Relaxed crystal structures

Zn3SbTe2 (Imm2), relaxed in r2SCAN+rVV10:
{"group": "Imm2", "cell": {"a": 12.924, "b": 4.136, "c": 6.231}, "sites": [["Sb", "2a", 0, 0, 0], ["Te", "4c", 0.3321, 0, 0.003], ["Zn", "2b", 0, 0.5, 0.2656], ["Zn", "4c", 0.1638, 0, 0.7613]]}

Zn3AsTe2 (Imm2), relaxed in r2SCAN+rVV10:
{"group": "Imm2", "cell": {"a": 12.627, "b": 4.16, "c": 5.877}, "sites": [["As", "2a", 0, 0, 0], ["Te", "4c", 0.335, 0, -0.0083], ["Zn", "2b", 0, 0.5, 0.2125], ["Zn", "4c", 0.1544, 0, 0.7641]]}

Zn3AsTe2 (Cmc21), relaxed in r2SCAN+rVV10:
{"group": "Cmc2_1", "cell": {"a": 12.471, "b": 7.149, "c": 6.925}, "sites": [["As", "4a", 0, 0.3395, 0.372], ["Te", "8b", 0.1637, 0.8298, 0.3741], ["Zn", "4a", 0, 0.3579, 0.0266], ["Zn", "8b", 0.1549, 0.8202, -0.0057]]}

Zn3AsTe2 (Cmc21), relaxed in r2SCAN:
{"group": "Cmc2_1", "cell": {"a": 12.545, "b": 7.196, "c": 6.949}, "sites": [["As", "4a", 0, 0.3396, 0.372], ["Te", "8b", 0.1637, 0.83, 0.3737], ["Zn", "4a", 0, 0.3579, 0.0259], ["Zn", "8b", 0.1548, 0.8201, -0.0068]]}

Ga3GeTe2 (R3m), relaxed in r2SCAN+rVV10:
{"group": "R3m", "cell": {"a": 4.081, "c": 34.39}, "sites": [["Te", "3a", 0, 0, 0.6667], ["Ga", "3a", 0, 0, 0.0365], ["Ge", "3a", 0, 0, 0.1076], ["Ga", "3a", 0, 0, 0.46], ["Ga", "3a", 0, 0, 0.5321], ["Te", "3a", 0, 0, 0.9018]]}

Cd3AsTe2 (Cmc21), relaxed in r2SCAN+rVV10:
{"group": "Cmc2_1", "cell": {"a": 13.526, "b": 7.638, "c": 7.428}, "sites": [["As", "4a", 0, 0.3369, 0.372], ["Te", "8b", 0.1633, 0.8277, 0.3731], ["Cd", "4a", 0, 0.3563, 0.0251], ["Cd", "8b", 0.1564, 0.8197, -0.0078]]}

Zn3SbTe2 (Cmc21), relaxed in r2SCAN+rVV10:
{"group": "Cmc2_1", "cell": {"a": 4.168, "b": 22.625, "c": 7.077}, "sites": [["Sb", "4a", 0, 0.7782, 0.374], ["Te", "4a", 0, 0.1108, 0.3719], ["Te", "4a", 0, 0.4458, 0.3756], ["Zn", "4a", 0, 0.7807, 0.0035], ["Zn", "4a", 0, 0.1138, -0.0029], ["Zn", "4a", 0, 0.4453, 0.0053]]}

Zn3AsTe2 (Cc), relaxed in r2SCAN:
{"group": "Cc", "cell": {"a": 7.3, "b": 12.592, "c": 7.229, "beta": 109.33}, "sites": [["As", "4a", 0, 0.0802, 0], ["Te", "4a", 0.0041, 0.4159, 0.0023], ["Te", "4a", 0, 0.7528, 0.0021], ["Zn", "4a", 0.3492, 0.0829, 0.1154], ["Zn", "4a", 0.3921, 0.4292, 0.1429], ["Zn", "4a", 0.3819, 0.7372, 0.1146]]}

Zn3SbTe2 (Cc), relaxed in r2SCAN+rVV10:
{"group": "Cc", "cell": {"a": 7.471, "b": 12.916, "c": 7.293, "beta": 108.71}, "sites": [["Sb", "4a", 0, 0.0803, 0], ["Te", "4a", -0.0004, 0.4159, -0.0007], ["Te", "4a", -0.0017, 0.7493, -0.0017], ["Zn", "4a", 0.3647, 0.082, 0.1191], ["Zn", "4a", 0.371, 0.4173, 0.119], ["Zn", "4a", 0.3713, 0.7466, 0.1151]]}

Zn3SbTe2 (Cmc21), relaxed in r2SCAN:
{"group": "Cmc2_1", "cell": {"a": 12.963, "b": 7.368, "c": 7.111}, "sites": [["Sb", "4a", 0, 0.3338, 0.373], ["Te", "8b", 0.1659, 0.8318, 0.3719], ["Zn", "4a", 0, 0.3358, 0.007], ["Zn", "8b", 0.1644, 0.8283, -0.0022]]}

Pt3AsTe2 (Cmcm), relaxed in r2SCAN:
{"group": "Cmcm", "cell": {"a": 12.878, "b": 7.045, "c": 5.576}, "sites": [["Pt", "4a", 0, 0, 0], ["Pt", "8e", 0.3615, 0, 0], ["As", "4c", 0, 0.333, 0.25], ["Te", "8g", 0.3395, 0.3285, 0.25]]}

Al3SiTe2 (R3m), relaxed in r2SCAN+rVV10:
{"group": "R3m", "cell": {"a": 4.056, "c": 31.75}, "sites": [["Te", "3a", 0, 0, 0.6667], ["Al", "3a", 0, 0, 0.0423], ["Si", "3a", 0, 0, 0.1222], ["Al", "3a", 0, 0, 0.4327], ["Al", "3a", 0, 0, 0.5167], ["Te", "3a", 0, 0, 0.8914]]}

Zn3AsTe2 (P63mc), relaxed in r2SCAN+rVV10:
{"group": "P6_3mc", "cell": {"a": 4.122, "c": 21.035}, "sites": [["Zn", "2b", "1/3", "2/3", 0], ["As", "2b", "1/3", "2/3", 0.1134], ["Zn", "2b", "1/3", "2/3", 0.6456], ["Te", "2b", "1/3", "2/3", 0.7743], ["Zn", "2b", "1/3", "2/3", 0.3233], ["Te", "2b", "1/3", "2/3", 0.447]]}

Zn3AsTe2 (P-3m1), relaxed in r2SCAN+rVV10:
{"group": "P-3m1", "cell": {"a": 4.271, "c": 19.896}, "sites": [["As", "2c", 0, 0, 0.0613], ["Zn", "2d", "1/3", "2/3", 0.0804], ["Te", "2d", "1/3", "2/3", 0.2268], ["Zn", "2d", "1/3", "2/3", 0.7373], ["Te", "2d", "1/3", "2/3", 0.5918], ["Zn", "2d", "1/3", "2/3", 0.4502]]}

Zn3AsTe2 (Pbca), relaxed in r2SCAN+rVV10:
{"group": "Pbca", "cell": {"a": 21.732, "b": 7.204, "c": 7.317}, "sites": [["As", "8c", 0.0322, 0.1048, 0.0984], ["Te", "8c", 0.3842, 0.1289, 0.1246], ["Te", "8c", 0.71, 0.1417, 0.1741], ["Zn", "8c", 0.1134, 0.1391, 0.8734], ["Zn", "8c", 0.4549, 0.1503, 0.8228], ["Zn", "8c", 0.7832, 0.1652, 0.8785]]}

Zn3AsTe2 (P1), relaxed in r2SCAN+rVV10:
{"group": "P1", "cell": {"a": 4.258, "b": 7.366, "c": 9.746, "alpha": 85.64, "beta": 81.26, "gamma": 89.36}, "sites": [["Zn", "1a", 0, 0, 0], ["Zn", "1a", 0.0233, 0.3424, 0.3093], ["Zn", "1a", 0.1087, 0.6812, 0.6523], ["Zn", "1a", 0.4306, 0.7856, 0.3576], ["Zn", "1a", 0.5278, 0.1832, 0.6339], ["Zn", "1a", 0.6172, 0.5219, 0.9298], ["As", "1a", 0.582, 0.505, 0.6712], ["As", "1a", 0.8893, 0.6216, 0.4292], ["Te", "1a", 0.0034, 0.0055, 0.7316], ["Te", "1a", 0.0794, 0.347, 0.0314], ["Te", "1a", 0.4774, 0.8105, 0.0795], ["Te", "1a", 0.5031, 0.1429, 0.3725]]}
